Relaxed surfaces of Cu3Ir (P4/nmm)

Miller indices refer to the conventional cell with roughly a = 2.6 Å, c = 14.0 Å. A slab's termination, or an adsorbate's site, needn't be the most stable one. Unless it was free, the lattice is the bulk crystal's, which may come from another functional.

A (001) slab (6 Cu and 2 Ir atoms), relaxed in r2SCAN with the first 4 atoms held:
8
Lattice="2.6957 0 0 0 2.6957 0 0 0 26.2039" pbc="T T F"
Cu 2.022 2.022 5.946
Cu 0.674 0.674 7.486
Cu 2.022 2.022 9.105
Cu 0.674 0.674 10.693
Cu 2.022 2.022 12.293
Ir 0.674 0.674 14.132
Ir 2.022 2.022 15.96
Cu 0.674 0.674 17.715

A (001) slab with H2O added as an adsorbate (30 Cu, 2 H, 10 Ir and 1 O atoms), relaxed in r2SCAN with the first 20 atoms held:
43
Lattice="2.6957 5.3915 0 -5.3915 2.6957 0 0 0 26.2039" pbc="T T F"
Cu -3.37 2.022 5.946
Cu -0.674 2.022 5.946
Cu -3.37 4.718 5.946
Cu -0.674 4.718 5.946
Cu 2.022 4.718 5.946
Cu -4.718 3.37 7.486
Cu -2.022 3.37 7.486
Cu 0.674 3.37 7.486
Cu -2.022 6.065 7.486
Cu 0.674 6.065 7.486
Cu -3.37 2.022 9.105
Cu -0.674 2.022 9.105
Cu -3.37 4.718 9.105
Cu -0.674 4.718 9.105
Cu 2.022 4.718 9.105
Cu -4.718 3.37 10.693
Cu -2.022 3.37 10.693
Cu 0.674 3.37 10.693
Cu -2.022 6.065 10.693
Cu 0.674 6.065 10.693
Cu -3.369 2.021 12.304
Cu -0.674 2.023 12.304
Cu -3.368 4.718 12.303
Cu -0.674 4.717 12.304
Cu 2.021 4.717 12.304
Ir -4.716 3.368 14.143
Ir 0.676 3.371 14.15
Ir -2.024 6.063 14.149
Ir 0.672 6.068 14.148
Ir -2.019 3.369 14.15
Ir -3.378 2.031 15.975
Ir -0.665 2.011 15.973
Ir -3.378 4.708 15.975
Ir -0.671 4.72 15.966
Ir 2.03 4.726 15.973
Cu -1.985 3.366 17.709
Cu 0.681 3.392 17.718
Cu -2.029 6.039 17.719
Cu 0.649 6.075 17.727
Cu -4.767 3.368 17.827
H -3.71 2.603 20
O -4.307 3.363 19.965
H -3.723 4.132 20.006

A (001) slab with H2O added as an adsorbate (30 Cu, 2 H, 10 Ir and 1 O atoms), relaxed in r2SCAN with the first 20 atoms held:
43
Lattice="2.6957 5.3915 0 -5.3915 2.6957 0 0 0 26.2039" pbc="T T F"
Cu -4.718 3.37 5.989
Cu -2.022 3.37 5.989
Cu 0.674 3.37 5.989
Cu -2.022 6.065 5.989
Cu 0.674 6.065 5.989
Ir -3.37 2.022 7.744
Ir -0.674 2.022 7.744
Ir -3.37 4.718 7.744
Ir -0.674 4.718 7.744
Ir 2.022 4.718 7.744
Ir -4.718 3.37 9.572
Ir -2.022 3.37 9.572
Ir 0.674 3.37 9.572
Ir -2.022 6.065 9.572
Ir 0.674 6.065 9.572
Cu -3.37 2.022 11.411
Cu -0.674 2.022 11.411
Cu -3.37 4.718 11.411
Cu -0.674 4.718 11.411
Cu 2.022 4.718 11.411
Cu -4.722 3.37 13.021
Cu -2.022 3.366 13.019
Cu 0.675 3.376 13.023
Cu -2.016 6.064 13.02
Cu 0.673 6.064 13.031
Cu -3.382 2.022 14.614
Cu -0.676 2.037 14.608
Cu -3.366 4.715 14.589
Cu -0.674 4.706 14.619
Cu 2.036 4.718 14.613
Cu 0.707 3.338 16.228
Cu -4.695 3.4 16.232
Cu -2.054 3.396 16.243
Cu -2.052 6.03 16.241
Cu 0.681 6.075 16.19
Cu -3.382 1.975 17.742
Cu -0.607 4.71 17.728
Cu 2.031 4.761 17.742
Cu -0.712 2.036 17.754
Cu -3.419 4.715 17.89
O -2.939 4.703 20.036
H -2.32 3.96 20.062
H -2.378 5.488 20.09

A (001) slab with NH3 added as an adsorbate (30 Cu, 3 H, 10 Ir and 1 N atoms), relaxed in r2SCAN with the first 20 atoms held:
44
Lattice="2.6957 5.3915 0 -5.3915 2.6957 0 0 0 26.2039" pbc="T T F"
Cu -3.37 2.022 5.946
Cu -0.674 2.022 5.946
Cu -3.37 4.718 5.946
Cu -0.674 4.718 5.946
Cu 2.022 4.718 5.946
Cu -4.718 3.37 7.486
Cu -2.022 3.37 7.486
Cu 0.674 3.37 7.486
Cu -2.022 6.065 7.486
Cu 0.674 6.065 7.486
Cu -3.37 2.022 9.105
Cu -0.674 2.022 9.105
Cu -3.37 4.718 9.105
Cu -0.674 4.718 9.105
Cu 2.022 4.718 9.105
Cu -4.718 3.37 10.693
Cu -2.022 3.37 10.693
Cu 0.674 3.37 10.693
Cu -2.022 6.065 10.693
Cu 0.674 6.065 10.693
Cu -3.369 2.02 12.303
Cu -0.675 2.024 12.302
Cu -3.368 4.718 12.303
Cu -0.674 4.718 12.303
Cu 2.02 4.717 12.303
Ir -4.718 3.37 14.141
Ir -2.019 3.368 14.148
Ir 0.675 3.373 14.148
Ir -2.024 6.063 14.148
Ir 0.671 6.067 14.148
Ir -3.381 2.035 15.971
Ir -0.663 2.009 15.972
Ir -3.383 4.707 15.971
Ir -0.675 4.718 15.965
Ir 2.035 4.729 15.972
Cu -1.994 3.362 17.717
Cu 0.681 3.4 17.714
Cu -2.029 6.037 17.719
Cu 0.644 6.073 17.716
Cu -4.709 3.349 17.875
N -4.754 3.463 19.931
H -0.11 1.389 20.218
H -4.913 2.553 20.348
H -3.878 3.833 20.28

A (001) slab with NH3 added as an adsorbate (30 Cu, 3 H, 10 Ir and 1 N atoms), relaxed in r2SCAN with the first 20 atoms held:
44
Lattice="2.6957 5.3915 0 -5.3915 2.6957 0 0 0 26.2039" pbc="T T F"
Cu -4.718 3.37 5.989
Cu -2.022 3.37 5.989
Cu 0.674 3.37 5.989
Cu -2.022 6.065 5.989
Cu 0.674 6.065 5.989
Ir -3.37 2.022 7.744
Ir -0.674 2.022 7.744
Ir -3.37 4.718 7.744
Ir -0.674 4.718 7.744
Ir 2.022 4.718 7.744
Ir -4.718 3.37 9.572
Ir -2.022 3.37 9.572
Ir 0.674 3.37 9.572
Ir -2.022 6.065 9.572
Ir 0.674 6.065 9.572
Cu -3.37 2.022 11.411
Cu -0.674 2.022 11.411
Cu -3.37 4.718 11.411
Cu -0.674 4.718 11.411
Cu 2.022 4.718 11.411
Cu -4.722 3.37 13.02
Cu -2.022 3.364 13.02
Cu 0.675 3.374 13.021
Cu -2.016 6.064 13.021
Cu 0.674 6.065 13.032
Cu -3.384 2.02 14.615
Cu -0.675 2.036 14.613
Cu -3.37 4.715 14.589
Cu -0.672 4.702 14.615
Cu 2.037 4.718 14.613
Cu 0.713 3.336 16.234
Cu -4.684 3.405 16.238
Cu -2.06 3.402 16.239
Cu -2.056 6.025 16.235
Cu 0.678 6.064 16.185
Cu -3.382 1.957 17.735
Cu -0.729 2.034 17.739
Cu -0.612 4.704 17.737
Cu 2.035 4.77 17.741
Cu -3.376 4.732 17.926
N -3.318 4.59 19.996
H -2.546 3.989 20.264
H -4.179 4.181 20.342
H -3.189 5.497 20.431
